Relaxed surfaces of LuHfC2 (R-3m)

Miller indices refer to the conventional cell with roughly a = 3.4 Å, c = 16.5 Å. A slab's termination, or an adsorbate's site, needn't be the most stable one. Unless it was free, the lattice is the bulk crystal's, which may come from another functional.

A (10-14) slab (8 C, 4 Hf and 4 Lu atoms), relaxed in r2SCAN:
16
Lattice="3.3503 0 0 0 6.7353 0 0 0 22.4632" pbc="T T F"
Lu 1.675 1.723 7.643
C 0 3.513 7.669
C 0 6.686 7.739
Hf 1.675 5.102 7.766
C 1.675 5.156 9.983
Hf 0 0.047 10.056
C 1.675 1.644 10.08
Lu 0 3.387 10.059
C 0 0.092 12.383
Hf 1.675 1.689 12.408
Lu 1.675 5.084 12.404
C 0 3.315 12.481
C 1.675 1.785 14.724
Hf 0 3.369 14.697
Lu 0 0.013 14.82
C 1.675 4.958 14.794

A (10-14) slab with H added as an adsorbate (16 C, 1 H, 8 Hf and 8 Lu atoms), relaxed in r2SCAN with the first 16 atoms held:
33
Lattice="6.7005 0 0 0 6.7353 0 0 0 22.4632" pbc="T T F"
Lu 1.675 1.723 6.393
Lu 5.025 1.723 6.393
C 0 3.513 6.419
C 3.35 3.513 6.419
Hf 1.675 5.102 6.516
Hf 5.025 5.102 6.516
C 0 6.686 6.489
C 3.35 6.686 6.489
C 1.675 5.156 8.733
C 5.025 5.156 8.733
Hf 0 0.047 8.806
Hf 3.35 0.047 8.806
C 1.675 1.644 8.83
C 5.025 1.644 8.83
Lu 0 3.387 8.809
Lu 3.35 3.387 8.809
C -0.001 0.087 11.141
C 3.351 0.087 11.141
Lu 1.675 5.081 11.147
Hf 1.675 1.681 11.151
Hf 5.025 1.687 11.157
C 3.355 3.321 11.241
C 6.696 3.321 11.241
Lu 5.025 5.087 11.185
Hf 0.033 3.338 13.433
Hf 3.318 3.338 13.433
C 1.675 1.789 13.491
C 5.025 1.774 13.481
C 1.675 4.957 13.547
Lu 0.023 0.03 13.55
Lu 3.327 0.03 13.55
C 5.025 4.998 13.632
H 5.025 5.179 14.746

A (10-14) slab with Cl added as an adsorbate (16 C, 1 Cl, 8 Hf and 8 Lu atoms), relaxed in r2SCAN with the first 16 atoms held:
33
Lattice="6.7005 0 0 0 6.7353 0 0 0 22.4632" pbc="T T F"
Lu 1.675 1.723 6.393
Lu 5.025 1.723 6.393
C 0 3.513 6.419
C 3.35 3.513 6.419
Hf 1.675 5.102 6.516
Hf 5.025 5.102 6.516
C 0 6.686 6.489
C 3.35 6.686 6.489
C 1.675 5.156 8.733
C 5.025 5.156 8.733
Hf 0 0.047 8.806
Hf 3.35 0.047 8.806
C 1.675 1.644 8.83
C 5.025 1.644 8.83
Lu 0 3.387 8.809
Lu 3.35 3.387 8.809
C 0.003 0.084 11.133
C 3.347 0.084 11.133
Hf 1.675 1.678 11.162
Hf 5.025 1.673 11.153
C 0.005 3.323 11.239
C 3.345 3.323 11.239
Lu 1.675 5.093 11.165
Lu 5.025 5.08 11.153
Hf 3.395 3.327 13.427
Hf 6.656 3.327 13.427
C 1.675 1.808 13.464
C 5.025 1.773 13.473
C 5.025 4.961 13.542
Lu 3.374 0.029 13.582
Lu 6.677 0.029 13.582
C 1.675 4.981 13.568
Cl 1.675 5.53 15.409

A (10-14) slab with Cl added as an adsorbate (16 C, 1 Cl, 8 Hf and 8 Lu atoms), relaxed in r2SCAN with the first 16 atoms held:
33
Lattice="6.7005 0 0 0 6.7353 0 0 0 22.4632" pbc="T T F"
Lu 1.675 1.723 6.393
Lu 5.025 1.723 6.393
C 0 3.513 6.419
C 3.35 3.513 6.419
Hf 1.675 5.102 6.516
Hf 5.025 5.102 6.516
C 0 6.686 6.489
C 3.35 6.686 6.489
C 1.675 5.156 8.733
C 5.025 5.156 8.733
Hf 0 0.047 8.806
Hf 3.35 0.047 8.806
C 1.675 1.644 8.83
C 5.025 1.644 8.83
Lu 0 3.387 8.809
Lu 3.35 3.387 8.809
C 0.004 0.098 11.119
C 3.346 0.098 11.119
Hf 1.675 1.681 11.149
Lu 1.675 5.1 11.149
Hf 5.025 1.678 11.176
C 3.365 3.317 11.217
C 6.685 3.317 11.217
Lu 5.025 5.105 11.173
C 1.675 1.865 13.387
Hf 3.363 3.374 13.425
Hf 6.687 3.374 13.425
C 5.026 1.774 13.488
C 1.675 4.888 13.472
C 5.026 4.98 13.561
Lu 0.032 0.018 13.717
Lu 3.318 0.018 13.717
Cl 1.675 0.079 15.843

A (10-14) slab with Cl added as an adsorbate (16 C, 1 Cl, 8 Hf and 8 Lu atoms), relaxed in r2SCAN with the first 16 atoms held:
33
Lattice="6.7005 0 0 0 6.7353 0 0 0 22.4632" pbc="T T F"
Lu 1.675 1.723 6.393
Lu 5.025 1.723 6.393
C 0 3.513 6.419
C 3.35 3.513 6.419
Hf 1.675 5.102 6.516
Hf 5.025 5.102 6.516
C 0 6.686 6.489
C 3.35 6.686 6.489
C 1.675 5.156 8.733
C 5.025 5.156 8.733
Hf 0 0.047 8.806
Hf 3.35 0.047 8.806
C 1.675 1.644 8.83
C 5.025 1.644 8.83
Lu 0 3.387 8.809
Lu 3.35 3.387 8.809
C 0 0.104 11.079
C 3.35 0.095 11.13
Hf 1.671 1.685 11.167
Hf 5.028 1.685 11.168
C -0.001 3.315 11.228
C 3.35 3.323 11.206
Lu 1.67 5.098 11.165
Lu 5.03 5.098 11.166
C 1.695 1.805 13.428
C 5.003 1.804 13.429
Hf 3.349 3.375 13.429
Hf 6.699 3.37 13.451
C 1.689 4.945 13.517
C 5.01 4.944 13.517
Lu 3.349 0.018 13.638
Lu 6.699 0.019 13.805
Cl 0 0.27 16.244
